Relaxed crystal structures

NaAgAl2O4 (P21), relaxed in r2SCAN+rVV10:
{"group": "P2_1", "cell": {"a": 6.969, "b": 5.232, "c": 5.439, "beta": 89.61}, "sites": [["Ag", "2a", 0.6033, 0.997, 0.0466], ["Na", "2a", 0.872, 1.0029, 0.5668], ["Al", "2a", 0.1219, 1.019, 0.0613], ["Al", "2a", 0.3721, 1.0132, 0.553], ["O", "2a", 0.0828, 0.3506, 0.034], ["O", "2a", 0.4224, 0.3416, 0.5328], ["O", "2a", 0.6895, 0.4342, 0.1405], ["O", "2a", 0.83, 0.4461, 0.6295]]}

NaAgGaAlO4 (P21), relaxed in r2SCAN+rVV10:
{"group": "P2_1", "cell": {"a": 7.052, "b": 5.262, "c": 5.507, "beta": 89.28}, "sites": [["Ag", "2a", 0.6071, 0.997, 0.0412], ["Na", "2a", 0.8782, 0.0081, 0.5745], ["Al", "2a", 0.12, 0.0193, 0.0619], ["Ga", "2a", 0.3698, 0.0186, 0.5526], ["O", "2a", 0.0797, 0.3485, 0.0353], ["O", "2a", 0.4075, 0.365, 0.5373], ["O", "2a", 0.6871, 0.4339, 0.1288], ["O", "2a", 0.8383, 0.4427, 0.6319]]}

TlAgAlF7 (Imma), relaxed in r2SCAN+rVV10:
{"group": "Imma", "cell": {"a": 7.57, "b": 10.011, "c": 8.292}, "sites": [["Ag", "4d", 0.25, 0.25, 0.75], ["Tl", "4c", 0.25, 0.25, 0.25], ["Al", "4b", 0, 0, 0.5], ["F", "4e", 0, 0.25, 0.1266], ["F", "8h", 0, 0.406, 0.6849], ["F", "16j", 0.1738, 0.392, 0.4284]]}

TlAgAlOF5 (Imma), relaxed in r2SCAN+rVV10:
{"group": "Imma", "cell": {"a": 7.068, "b": 7.228, "c": 10.414}, "sites": [["Ag", "4a", 0, 0, 0], ["Tl", "4c", 0.25, 0.25, 0.25], ["Al", "4b", 0, 0, 0.5], ["O", "4e", 0, 0.25, 0.1459], ["F", "4e", 0, 0.25, 0.4834], ["F", "16j", 0.1805, 0.9923, 0.3795]]}

AgInAlOF5 (Imma), relaxed in r2SCAN+rVV10:
{"group": "Imma", "cell": {"a": 7.329, "b": 7.084, "c": 10.143}, "sites": [["Ag", "4a", 0, 0, 0], ["In", "4c", 0.25, 0.25, 0.25], ["Al", "4b", 0, 0, 0.5], ["O", "4e", 0, 0.25, 0.1502], ["F", "4e", 0, 0.25, 0.5233], ["F", "16j", 0.173, 0.0228, 0.3769]]}

KAgGaAlO4 (P21), relaxed in r2SCAN+rVV10:
{"group": "P2_1", "cell": {"a": 7.332, "b": 5.443, "c": 5.516, "beta": 88.76}, "sites": [["Ag", "2a", 0.5944, 0.997, 0.04], ["K", "2a", 0.8498, 0.0076, 0.5576], ["Al", "2a", 0.1177, 0.0159, 0.0537], ["Ga", "2a", 0.3659, 0.0005, 0.5568], ["O", "2a", 0.0769, 0.3265, -0.0209], ["O", "2a", 0.4595, 0.3084, 0.5868], ["O", "2a", 0.7, 0.3977, 0.1333], ["O", "2a", 0.8296, 0.5032, 0.6387]]}

NaAgGaAlO4 (Pc), relaxed in r2SCAN+rVV10:
{"group": "Pc", "cell": {"a": 5.344, "b": 7.049, "c": 5.428, "beta": 89.88}, "sites": [["Ag", "2a", 0.997, 0.3765, 0.052], ["Na", "2a", 0.5006, 0.1236, 0.9353], ["Al", "2a", 1.0084, 0.8778, 0.0716], ["Ga", "2a", 0.5016, 0.6274, 0.944], ["O", "2a", 0.3327, 0.838, 0.05], ["O", "2a", 0.8383, 0.6768, 0.9783], ["O", "2a", 0.4335, 0.4077, 0.1143], ["O", "2a", 0.9276, 0.0711, 0.8803]]}

LiAgGaAlO4 (Pc), relaxed in r2SCAN+rVV10:
{"group": "Pc", "cell": {"a": 5.203, "b": 6.746, "c": 5.381, "beta": 89.06}, "sites": [["Ag", "2a", 0.997, 0.3607, 0.056], ["Li", "2a", 0.4952, 0.1162, 0.9154], ["Al", "2a", -0.0081, 0.8806, 0.0785], ["Ga", "2a", 0.4934, 0.6304, 0.9389], ["O", "2a", 0.3322, 0.8546, 0.0692], ["O", "2a", 0.8385, 0.6655, 0.982], ["O", "2a", 0.4367, 0.3879, 0.0993], ["O", "2a", 0.8777, 0.0658, 0.8794]]}

AgAlGeO4 (I-4), relaxed in r2SCAN+rVV10:
{"group": "I-4", "cell": {"a": 5.017, "c": 7.771}, "sites": [["Ge", "2a", 0, 0, 0], ["Ag", "2b", 0, 0, 0.5], ["Al", "2c", 0, 0.5, 0.25], ["O", "8g", 0.1463, 0.2486, 0.1258]]}

NaAgGaAlO4 (P3m1), relaxed in r2SCAN+rVV10:
{"group": "P3m1", "cell": {"a": 2.917, "c": 11.443}, "sites": [["Ag", "1a", 0, 0, 0], ["O", "1a", 0, 0, 0.1833], ["Ga", "1c", "2/3", "1/3", 0.2722], ["O", "1b", "1/3", "2/3", 0.3661], ["Na", "1a", 0, 0, 0.5056], ["O", "1c", "2/3", "1/3", 0.6473], ["Al", "1b", "1/3", "2/3", 0.7344], ["O", "1a", 0, 0, 0.8162]]}

NaAgGaAlO4 (P2/m), relaxed in r2SCAN+rVV10:
{"group": "P2/m", "cell": {"a": 5.062, "b": 2.917, "c": 11.431, "beta": 89.98}, "sites": [["Ag", "1a", 0, 0, 0], ["Ag", "1e", 0.5, 0.5, 0], ["Na", "1c", 0, 0, 0.5], ["Na", "1h", 0.5, 0.5, 0.5], ["Ga", "2m", 0.3331, 0, 0.2684], ["Al", "2n", 0.8338, 0.5, 0.2693], ["O", "2m", 0.9907, 0, 0.1841], ["O", "2n", 0.5102, 0.5, 0.1834], ["O", "2m", 0.6751, 0, 0.3589], ["O", "2n", 0.1581, 0.5, 0.3595]]}
